Relaxed structures: amorphous Al45B39Si16 oxynitride with 46% N

A learned potential made each cell by melting and quenching, and DFT then relaxed it at 0 K.

A cell of the glass, with its volume free (Al19B16N25O29Si7), relaxed in r2SCAN+rVV10:
96
Lattice="9.9994 0 0 0 9.9994 0 0 0 9.9994" pbc="T T T"
B 2.558 7.248 0.048
B 7.334 2.409 0.087
Al 4.51 2.493 0.215
N 9.176 8.826 0.34
Si 0.271 2.519 0.428
N 8.586 3.028 0.41
Si 0.735 5.252 0.402
N 3.813 0.735 0.471
N 2.876 8.577 0.543
B 0.202 9.865 0.574
N 6.19 2.746 0.893
O 5.795 7.162 0.888
Al 4.795 8.87 0.924
N 1.897 6.349 0.958
O 7.276 5.474 1.204
O 6.453 9.537 1.207
Si 8.33 4.275 1.6
B 3.31 1.363 1.743
N 3.43 2.761 1.688
O 9.784 5.014 1.718
B 6.364 6.325 1.816
B 9.371 8.61 1.807
O 0.594 2.369 2.001
N 0.544 9.55 2.009
B 2.138 6.311 2.405
Al 2.375 8.926 2.372
Si 6.248 2.949 2.628
O 8.567 7.958 2.619
O 4.348 8.404 2.681
Al 6.768 0.224 2.829
O 2.897 0.612 2.868
O 8.311 0.879 2.934
O 2.739 5.223 2.921
Al 9.966 1.122 3.01
Si 3.394 3.753 3.024
N 7.709 3.742 3.078
O 5.064 4.043 3.249
N 6.036 6.564 3.219
O 1.835 7.421 3.202
O 5.754 1.583 3.307
B 5.509 7.949 3.338
N 6.351 8.891 4.053
O 2.868 3.057 4.351
Al 8.342 4.811 4.406
Al 8.122 7.857 4.379
Al 5.562 5.294 4.486
Al 2.713 1.348 4.567
N 0.788 1.217 4.701
N 9.347 6.333 4.661
Al 0.958 7.493 4.97
N 9.525 8.986 5.141
B 0.725 9.836 5.138
B 0.259 5.373 5.37
O 4.104 5.415 5.467
N 1.591 5.867 5.503
N 1.945 9.132 5.492
N 9.656 4.054 5.643
N 6.943 4.914 5.67
Al 5.866 8.977 5.828
N 3.967 0.86 5.889
B 2.774 5.259 5.89
Al 0.238 2.353 6.073
O 7.022 7.653 6.072
B 5.129 1.537 6.379
O 5.41 2.821 6.63
B 9.387 8.839 6.598
O 6.253 0.58 6.672
O 8.425 2.118 6.707
Al 8.072 3.848 6.661
O 4.327 8.377 6.685
Si 3.112 9.577 6.67
O 2.803 4.411 6.999
Al 6.943 6.223 7.107
O 0.125 7.808 7.171
Al 4.58 4.243 7.306
N 1.325 1.982 7.47
Si 7.685 0.925 7.569
N 8.658 9.588 7.584
O 5.317 5.827 7.79
O 8.035 4.827 8.105
Al 4.503 7.359 8.196
Al 2.197 3.374 8.285
N 2.516 9.904 8.303
B 1.415 0.92 8.416
N 7.689 7.081 8.692
Al 9.247 8.114 8.664
O 3.964 3.314 8.779
O 2.959 6.868 8.812
B 8.469 5.907 8.854
O 7.167 1.557 8.965
O 5.349 8.631 9.098
O 9.76 6.096 9.342
N 0.654 0.951 9.706
N 1.171 3.789 9.714
B 3.034 9.762 9.686
Al 6.951 8.263 9.962

A cell of the glass, with its volume free (Al21B18N27O32Si7), relaxed in r2SCAN+rVV10:
105
Lattice="10.5086 0 0 0 10.5086 0 0 0 10.5086" pbc="T T T"
Si 5.752 6.031 0.15
Al 2.12 10.225 0.202
O 3.602 0.543 0.394
Al 8.504 9.3 0.372
O 0.621 0.478 0.528
O 4.363 2.767 0.652
Si 7.71 3.823 0.679
O 4.343 5.477 0.677
Al 0.762 7.435 0.729
O 2.215 8.566 0.846
O 4.633 8.299 1.039
B 3.804 1.595 1.193
N 6.675 6.931 1.276
N 9.644 8.093 1.372
Al 8.654 1.281 1.73
O 8.507 4.91 1.707
B 3.385 8.395 1.654
N 7.342 2.585 1.798
B 5.796 7.962 1.754
O 1.074 6.219 1.929
Al 4.13 4.335 1.991
Al 8.424 6.772 1.972
N 2.355 3.839 2.335
N 8.143 10.127 2.331
N 3.366 1.577 2.594
B 6.141 2.407 2.66
N 9.74 2.323 2.788
O 3.211 8.338 2.947
B 2.405 2.604 2.965
N 5.515 3.689 3.026
Si 1.912 5.349 2.966
Al 9.793 9.305 2.954
N 5.729 1.064 3.14
Al 8.55 3.635 3.124
N 5.974 8.443 3.143
O 3.472 5.818 3.217
O 0.463 0.271 3.417
B 0.274 1.656 3.389
Si 6.721 10.091 3.38
B 4.297 1.135 3.665
N 8.165 7.193 3.724
B 6.734 7.22 3.828
Al 4.344 7.277 3.805
N 1.472 2.297 4.103
N 5.848 6.245 4.318
Si 6.107 4.527 4.423
N 1.18 5.197 4.586
N 10.01 8.571 4.618
N 7.765 4.075 4.687
Al 1.925 0.513 4.814
B 8.826 7.81 4.823
O 7.122 10.014 4.933
N 3.771 0.891 4.974
N 1.793 9.22 5.174
Si 1.276 3.554 5.287
O 3.963 7.971 5.376
B 0.462 8.904 5.604
O 5.127 3.95 5.651
B 1.108 6.011 5.701
B 2.892 8.736 5.851
O 10.387 3.24 5.964
O 8.28 7.77 6.09
Al 8.745 3.73 6.215
O 2.604 3.699 6.277
O 1.224 1.031 6.494
Al 4.273 1.445 6.612
Al 6.872 10.024 6.632
O 6.001 1.145 6.8
Si 4.054 4.323 6.799
N 1.083 6.536 6.898
Al 4.569 7.722 7.047
O 0.196 8.942 7.038
Al 7.961 6.55 7.243
N 3.07 8.74 7.319
N 7.798 2.727 7.499
N 9.077 5.058 7.537
N 4.235 5.886 7.454
N 6.103 8.603 7.536
B 0.581 1.165 7.577
O 6.627 5.413 7.629
B 6.654 1.931 7.729
O 8.232 10.492 7.679
O 3.548 0.623 7.947
O 4.441 3.183 7.97
Al 9.21 9.072 8.015
B 5.475 6.015 8.137
Al 1.498 8.081 8.083
B 2.958 9.964 8.094
Al 10.306 6.181 8.219
O 8.93 7.379 8.493
Al 7.795 4.254 8.607
N 10.416 1.284 8.713
Al 8.577 1.624 8.882
B 6.341 8.269 8.944
O 1.989 9.68 9.046
O 6.368 1.773 9.104
N 5.678 6.958 9.231
O 0.872 7.005 9.452
Al 5.203 3.013 9.626
O 9.905 9.493 9.596
O 7.124 8.955 9.838
B 10.268 0.366 9.943
O 8.695 3.309 9.972
N 6.502 4.47 10.132
O 8.782 0.749 10.506

A cell of the glass, with its volume free (Al19B16N25O29Si7), relaxed in r2SCAN+rVV10:
96
Lattice="10.1548 0 0 0 10.1548 0 0 0 10.1548" pbc="T T T"
O 7.812 8.459 0.126
N 0.541 3.781 0.416
B 3.026 5.213 0.374
Al 4.429 3.01 0.509
Al 9.1 4.842 0.648
Al 2.106 7.657 0.62
B 4.605 9.156 0.653
O 3.163 9.187 0.788
B 8.881 1.344 1.204
O 7.489 1.363 1.156
Al 3.037 0.79 1.331
O 5.213 4.381 1.266
B 8.121 7.922 1.302
O 8.703 6.653 1.476
B 1.411 3.846 1.602
N 2.412 4.865 1.654
O 5.29 9.113 1.802
O 4.157 1.96 2.027
N 8.083 4.164 2.062
N 1.631 0.499 2.359
Si 6.346 4.391 2.365
O 2.029 7.398 2.362
N 9.412 1.236 2.533
O 7.826 8.651 2.512
B 0.704 1.536 2.551
N 1.086 2.949 2.728
Al 8.228 5.853 3.03
N 6.438 5.846 3.215
Al 2.476 5.854 3.2
Al 1.737 9.01 3.151
Al 6.271 9.343 3.234
Al 8.09 2.596 3.266
O 6.247 3.05 3.396
Al 8.882 9.784 3.553
Al 4.718 2.11 3.688
N 0.119 8.674 3.748
O 7.304 0.753 3.767
B 0.641 3.556 3.948
B 9.862 7.493 4.118
O 4.897 0.374 4.194
N 3.85 5.716 4.414
N 9.357 6.3 4.352
O 2.906 8.786 4.368
N 9.423 3.293 4.51
Si 5.467 6.298 4.496
N 1.421 4.654 4.587
N 5.628 8.09 4.628
O 3.649 2.95 4.706
Si 4.331 9.155 4.872
B 7.747 0.698 5.225
Si 3.065 4.364 5.252
N 8.361 9.624 5.356
Al 9.929 5.058 5.598
B 9.184 2.468 5.726
N 7.803 1.923 5.974
N 6.141 5.917 6.073
O 1.395 9.771 6.3
O 0.164 2.139 6.38
O 4.194 8.991 6.528
B 7.09 4.858 6.744
Al 5.804 7.657 6.723
N 8.534 4.916 6.766
N 3.196 4.416 6.937
Al 8.823 8.982 6.949
Si 2.586 9.03 7.072
Al 4.884 4.991 7.301
O 9.858 7.683 7.295
Al 0.976 0.991 7.39
Al 6.619 2.152 7.44
N 6.324 3.931 7.496
O 5.06 1.292 7.55
O 7.11 8.542 7.552
N 2.399 7.544 7.839
N 0.568 5.284 7.853
B 9.215 5.03 8.008
O 4.746 6.749 8.006
O 9.628 0.133 8.06
O 2.71 0.151 8.155
Al 1.99 4.081 8.269
Si 0.775 6.978 8.253
O 1.187 2.422 8.637
B 3.496 6.923 8.608
Si 4.201 0.646 8.732
N 7.497 0.934 8.903
B 8.933 0.849 9.002
Al 6.829 9.285 9.128
O 8.579 5.036 9.205
N 5.07 9.517 9.503
O 3.264 4.094 9.671
B 0.412 2.566 9.81
O 0.652 7.456 9.824
O 3.492 1.554 9.926
O 5.868 2.379 9.888
N 3.24 6.494 9.957
N 9.616 1.504 10.109
B 6.906 1.609 10.071

A cell of the glass, with its volume free (Al20B18N26O32Si7), relaxed in r2SCAN+rVV10:
103
Lattice="10.2997 0 0 0 10.2997 0 0 0 10.2997" pbc="T T T"
Al 2.223 9.097 0.016
N 0.119 1.576 0.188
N 1.853 3.384 0.192
B 6.362 1.259 0.265
Si 4.981 7.388 0.263
N 7.42 2.254 0.662
Al 10.139 6.977 0.712
O 6.141 8.402 0.833
Al 8.828 0.952 0.856
B 0.933 2.469 0.871
N 0.707 5.453 1.11
N 5.5 0.651 1.236
B 4.219 1.328 1.237
O 4.726 6.261 1.365
O 2.19 9.8 1.564
O 5.693 4.028 1.959
Al 1.789 4.413 2.101
O 9.641 7.692 2.188
O 0.917 2.668 2.263
Al 7.155 3.088 2.32
B 4.828 5.18 2.315
O 3.65 1.751 2.409
Al 5.675 9.505 2.375
O 3.534 4.45 2.51
N 9.076 0.639 2.633
O 2.509 7.073 2.687
B 2.621 9.88 2.839
Al 4.528 3.042 3.147
Al 0.308 1.3 3.263
O 8.354 3.738 3.358
N 3.934 9.413 3.36
B 8.301 10.095 3.377
Al 4.125 7.436 3.508
N 6.16 7.981 3.535
O 1.618 0.125 3.712
O 6.158 2.329 3.687
N 5.292 5.788 3.706
B 6.562 6.617 3.695
Si 9.278 7.392 3.707
O 1.299 4.894 3.819
N 6.889 10.226 3.799
N 7.955 6.279 4.038
Si 1.701 6.524 3.972
O 8.568 8.872 4.08
B 6.982 8.818 4.444
Si 8.152 4.655 4.707
N 0.387 7.299 4.684
Si 6.729 1.302 4.818
O 4.228 3.416 4.93
O 3.03 6.718 4.943
N 0.43 1.798 5.028
Al 0.695 3.745 5.103
Al 4.141 10.221 5.091
B 1.609 0.789 5.19
N 2.98 1.328 5.406
Al 5.16 4.905 5.371
B 3.132 2.745 5.541
O 6.807 4.416 5.601
O 9.466 4.364 5.62
O 7.995 1.664 5.693
O 6.896 8.58 5.822
O 5.608 0.738 5.89
N 2.158 3.617 6.186
O 3.886 8.873 6.2
O 1.308 9.963 6.157
Al 0.496 8.285 6.265
Al 9.555 1.583 6.462
Al 3.407 7.21 6.549
O 9.138 8.345 6.73
B 7.841 8.68 6.832
O 4.389 5.712 6.851
B 1.976 2.945 7.441
N 1.93 7.807 7.52
Al 2.638 9.664 7.469
Al 5.86 0.135 7.656
O 0.798 2.203 7.728
N 9.266 0.666 8.047
N 7.295 9.277 8.055
N 4.137 0.119 8.21
Al 3.637 4.757 8.221
N 3.037 3.035 8.352
B 1.738 7.057 8.764
B 8.357 10.094 8.753
Si 0.375 1.051 8.906
N 2.191 5.704 8.907
N 7.47 4.803 9.022
O 1.592 10.216 8.968
B 4.469 1.101 9.131
N 5.959 1.496 9.113
O 9.907 4.742 9.084
B 6.218 5.432 9.129
O 5.181 4.476 9.171
B 8.722 5.5 9.318
O 5.89 6.782 9.296
Al 6.694 3.208 9.442
B 2.874 2.685 9.74
Si 1.046 4.842 9.897
N 8.713 6.813 9.869
O 1.114 7.755 9.873
Al 7.539 8.217 9.877
O 3.711 8.201 10.075
N 3.686 1.657 10.242
N 8.36 9.848 10.151

A cell of the glass, with its volume free (Al19B17N26O29Si7), relaxed in r2SCAN+rVV10:
98
Lattice="10.1287 0 0 0 10.1287 0 0 0 10.1287" pbc="T T T"
Si 9.731 3.954 0.041
B 3.349 5.982 0.425
N 3.03 9.786 0.512
Al 8.904 0.826 0.652
N 7.124 6.237 0.816
B 5.917 7.12 0.826
B 7.276 2.828 0.95
O 10.052 7.177 0.931
N 8.854 2.765 1.044
N 4.593 6.565 0.99
N 10.115 9.677 0.982
N 5.891 8.542 1.08
O 2.363 6.542 1.174
N 0.526 4.33 1.401
B 9.54 8.461 1.389
Al 4.024 8.394 1.451
O 7.666 0.59 1.937
O 4.334 1.639 1.877
B 4.866 2.895 1.916
Al 0.891 6.054 1.899
Si 3.137 0.513 2.044
N 6.382 2.98 2.028
O 4.154 4.031 1.956
B 9.976 3.319 2.138
Si 7.013 9.208 2.105
N 8.399 8.228 2.244
Si 7.85 6.608 2.358
O 1.767 1.26 2.533
Al 4.92 5.468 2.702
O 8.924 5.57 2.943
N 3.662 9.35 2.996
B 6.689 3.387 3.393
N 6.498 6.74 3.429
N 0.116 3.038 3.531
O 6.53 9.592 3.676
Al 7.887 0.868 3.755
N 1.232 6.078 3.754
Si 0.824 1.462 3.87
N 5.998 4.455 3.937
B 2.539 6.172 3.928
O 3.792 6.228 3.866
N 9.64 0.388 4.108
O 7.64 2.616 4.118
Al 10.104 4.816 4.057
B 6.54 5.65 4.444
Al 4.669 9.725 4.434
Al 6.642 7.909 4.934
O 2.034 1.322 5.1
B 3.386 1.952 5.117
O 3.249 3.351 5.146
N 4.64 1.303 5.192
O 8.416 8.209 5.418
O 9.248 4.862 5.579
O 5.181 8.535 5.567
Si 9.148 9.775 5.583
O 7.649 0.574 5.671
Al 8.636 3.157 5.681
N 6.911 6.089 5.756
Al 6.22 1.6 6.199
Al 8.7 6.515 6.184
B 2.774 3.811 6.329
O 9.857 2.276 6.417
O 7.08 3.237 6.582
O 2.678 7.941 6.622
O 2.905 5.144 6.66
N 0.224 9.701 6.694
Al 0.986 1.264 7.006
Al 6.54 4.884 7.089
Al 1.077 8.2 7.185
O 2.283 2.919 7.26
O 9.984 6.834 7.332
B 3.841 8.219 7.27
O 5.011 4.259 7.785
N 4.665 7.055 7.792
N 4.128 9.551 7.84
Si 3.862 5.556 7.932
N 5.91 1.144 8.012
B 5.505 9.796 7.989
B 6.049 7.327 8.16
N 6.492 8.74 8.186
N 6.948 6.148 8.416
O 1.595 0.713 8.659
Al 5.22 2.782 8.815
B 7.739 9.144 8.855
Al 3.337 0.555 9.025
B 7.03 1.391 8.985
Al 2.28 3.473 9.002
O 1.238 8.06 8.965
O 0.551 3.32 9.075
Al 9.884 7.077 9.176
O 8.576 8.172 9.235
N 7.986 0.404 9.253
O 3.633 2.307 9.371
N 3.078 5.15 9.377
O 8.946 5.295 9.525
N 6.787 2.636 9.727
B 7.595 5.902 9.651
Al 1.314 9.523 9.925

A cell of the glass, with its volume free (Al21B18N27O32Si7), relaxed in r2SCAN+rVV10:
105
Lattice="10.6981 0 0 0 10.6981 0 0 0 10.6981" pbc="T T T"
Al 6.713 5.615 0.063
O 4.221 3.314 0.185
N 1.245 3.453 0.249
Al 2.833 4.416 0.183
Al 10.178 6.614 0.173
N 8.618 2.574 0.387
Si 9.536 1.139 0.544
B 4.691 2.184 0.568
O 4.968 8.906 0.573
N 5.184 1.039 0.942
O 9.905 4.775 0.935
B 5.916 8.075 1.095
Al 3.683 6.661 1.157
O 7.166 8.63 1.311
B 1.099 2.658 1.414
N 5.548 6.688 1.354
O 0.078 1.703 1.618
Si 8.649 3.867 1.552
O 7.281 4.788 1.61
O 0.3 7.042 1.68
O 8.781 0.452 1.879
O 3.056 5.04 1.912
O 2.615 7.609 2.161
B 7.92 8.245 2.386
O 1.869 2.765 2.527
B 1.243 7.372 2.546
O 9.096 8.902 2.689
B 9.093 10.231 2.938
Al 6.188 5.96 3.038
Al 9.625 1.678 3.116
N 8.967 3.286 3.082
Si 2.629 4.076 3.173
O 3.41 9.656 3.326
N 7.473 7.33 3.374
O 3.942 3.454 3.821
Al 3.135 7.916 3.938
N 1.215 7.461 4.017
N 9.452 0.214 4.114
B 3.099 10.552 4.127
N 4.769 7.109 4.249
O 1.653 4.714 4.265
O 6.547 4.701 4.289
O 6.365 9.987 4.261
Al 8.272 4.212 4.422
Al 6.194 8.295 4.434
Al 0.537 5.887 4.849
Al 8.532 7.177 4.894
N 2.813 0.797 5.029
N 9.42 5.572 4.951
Al 3.853 2.332 5.104
O 5.575 2.005 5.378
Al 5.985 0.287 5.596
Al 0.99 8.353 5.647
O 2.832 8.581 5.709
O 0.849 10.194 5.762
Al 9.76 10.383 5.801
B 1.654 0.602 5.928
Al 6.136 3.716 5.94
N 6.895 7.291 5.945
N 9.702 8.442 5.925
N 7.979 3.52 6.129
Al 5.1 6.66 6.061
O 4.711 4.928 6.227
O 9.718 1.396 6.631
N 3.305 3.04 6.689
Al 9.206 4.801 6.729
N 0.615 6.691 6.717
N 5.1 9.869 6.796
O 7.282 0.359 6.904
N 1.341 1.607 6.876
B 0.105 2.354 6.948
B 3.653 4.333 6.94
B 9.972 7.295 6.858
Al 8.104 1.986 7.144
Si 3.718 8.915 7.086
N 0.001 3.771 7.216
B 7.566 7.518 7.174
B 2.57 2.104 7.446
N 8.814 6.63 7.528
N 4.228 7.39 7.609
O 5.984 3.395 7.751
O 2.953 5.085 7.905
O 2.646 9.854 7.914
Si 6.404 9.917 7.917
Al 1.002 5.234 7.972
N 7.353 8.534 8.152
O 3.056 1.462 8.556
O 8.15 2.004 8.831
B 6.17 4.259 8.754
Si 4.061 6.193 8.82
B 2.985 0.117 8.854
N 5.614 5.512 9.134
Al 8.555 7.638 9.175
O 5.973 10.487 9.365
N 0.301 5.433 9.646
B 7.967 2.817 9.848
O 7.172 3.972 9.768
N 10.1 8.25 9.893
B 10.17 9.566 10.034
N 10.157 0.186 10.084
O 3.4 10.398 10.067
N 3.178 6.115 10.232
O 8.232 6.538 10.486
B 0.239 4.434 10.616
Si 4.933 10.434 10.639
